Relaxed structures: Fm-3m MgO(100) on Cmc21 BaZnF4(010)

8 cells of MgO(100) on 3 of BaZnF4(010), with [001] along [100]; the film is strained by +3.3% and +0.7% in the plane and −0.8% along its normal. The learned potential PET-MAD placed the film on the substrate, for up to three pairs of terminations. DFT then relaxed up to 6 Å on each side of the interface, with the rest of the substrate held and the rest of the film rigid, and the same atoms of each slab alone.

The strained slab of Fm-3m MgO(100) alone (72 Mg and 72 O atoms), relaxed in r2SCAN+rVV10:
144
Lattice="4.2128 0 0 0 17.294 0 0 0 30.24" pbc="T T F"
O 0.467 2.038 6.787
Mg 2.573 2.038 6.83
Mg 0.467 4.199 6.83
O 2.573 4.199 6.787
O 0.467 6.361 6.787
Mg 2.573 6.361 6.83
Mg 0.467 8.523 6.83
O 2.573 8.523 6.787
O 0.467 10.685 6.787
Mg 2.573 10.685 6.83
Mg 0.467 12.846 6.83
O 2.573 12.846 6.787
O 0.467 15.008 6.787
Mg 2.573 15.008 6.83
Mg 0.467 17.17 6.83
O 2.573 17.17 6.787
Mg 0.467 2.038 8.885
O 2.573 2.038 8.893
O 0.467 4.199 8.893
Mg 2.573 4.199 8.885
Mg 0.467 6.361 8.885
O 2.573 6.361 8.893
O 0.467 8.523 8.893
Mg 2.573 8.523 8.885
Mg 0.467 10.685 8.885
O 2.573 10.685 8.893
O 0.467 12.846 8.893
Mg 2.573 12.846 8.885
Mg 0.467 15.008 8.885
O 2.573 15.008 8.893
O 0.467 17.17 8.893
Mg 2.573 17.17 8.885
O 0.467 2.038 10.967
Mg 2.573 2.038 10.968
Mg 0.467 4.199 10.968
O 2.573 4.2 10.967
O 0.467 6.361 10.967
Mg 2.573 6.361 10.968
Mg 0.467 8.523 10.968
O 2.573 8.523 10.967
O 0.467 10.685 10.967
Mg 2.573 10.685 10.968
Mg 0.467 12.847 10.968
O 2.573 12.847 10.967
O 0.467 15.008 10.967
Mg 2.573 15.008 10.968
Mg 0.467 17.17 10.968
O 2.573 17.17 10.967
Mg 0.467 2.038 13.045
O 2.573 2.038 13.045
O 0.467 4.2 13.045
Mg 2.573 4.2 13.045
Mg 0.467 6.362 13.045
O 2.573 6.362 13.045
O 0.467 8.523 13.045
Mg 2.573 8.523 13.045
Mg 0.467 10.685 13.045
O 2.573 10.685 13.045
O 0.467 12.847 13.045
Mg 2.573 12.847 13.045
Mg 0.467 15.009 13.045
O 2.573 15.009 13.045
O 0.467 17.17 13.045
Mg 2.573 17.17 13.045
O 0.467 2.038 15.12
Mg 2.573 2.038 15.12
Mg 0.467 4.2 15.12
O 2.573 4.2 15.12
O 0.467 6.362 15.12
Mg 2.573 6.362 15.12
Mg 0.467 8.523 15.12
O 2.573 8.523 15.12
O 0.467 10.685 15.12
Mg 2.573 10.685 15.12
Mg 0.467 12.847 15.12
O 2.573 12.847 15.12
O 0.467 15.009 15.12
Mg 2.573 15.009 15.12
Mg 0.467 17.17 15.12
O 2.573 17.17 15.12
Mg 0.467 2.038 17.195
O 2.573 2.038 17.195
O 0.467 4.2 17.195
Mg 2.573 4.2 17.195
Mg 0.467 6.362 17.195
O 2.573 6.362 17.195
O 0.467 8.523 17.195
Mg 2.573 8.523 17.195
Mg 0.467 10.685 17.195
O 2.573 10.685 17.195
O 0.467 12.847 17.195
Mg 2.573 12.847 17.195
Mg 0.467 15.009 17.195
O 2.573 15.009 17.195
O 0.467 17.17 17.195
Mg 2.573 17.17 17.195
O 0.465 2.036 19.257
Mg 2.572 2.037 19.273
Mg 0.465 4.199 19.273
O 2.572 4.198 19.257
O 0.465 6.36 19.257
Mg 2.572 6.36 19.273
Mg 0.465 8.522 19.273
O 2.572 8.522 19.257
O 0.465 10.683 19.257
Mg 2.572 10.684 19.273
Mg 0.465 12.846 19.273
O 2.572 12.845 19.257
O 0.465 15.007 19.257
Mg 2.572 15.007 19.273
Mg 0.465 17.169 19.273
O 2.572 17.169 19.257
Mg 0.466 2.038 21.348
O 2.571 2.035 21.33
O 0.465 4.197 21.33
Mg 2.572 4.199 21.348
Mg 0.466 6.361 21.348
O 2.571 6.359 21.33
O 0.465 8.521 21.33
Mg 2.572 8.523 21.348
Mg 0.466 10.685 21.348
O 2.571 10.682 21.33
O 0.465 12.844 21.33
Mg 2.572 12.846 21.348
Mg 0.466 15.008 21.348
O 2.571 15.006 21.33
O 0.465 17.168 21.33
Mg 2.572 17.17 21.348
O 0.466 2.035 23.436
Mg 2.573 2.035 23.414
Mg 0.466 4.197 23.414
O 2.572 4.197 23.436
O 0.466 6.358 23.436
Mg 2.573 6.359 23.414
Mg 0.466 8.52 23.414
O 2.572 8.52 23.436
O 0.466 10.682 23.436
Mg 2.573 10.682 23.414
Mg 0.466 12.844 23.414
O 2.572 12.844 23.436
O 0.466 15.005 23.436
Mg 2.573 15.006 23.414
Mg 0.466 17.167 23.414
O 2.572 17.167 23.436
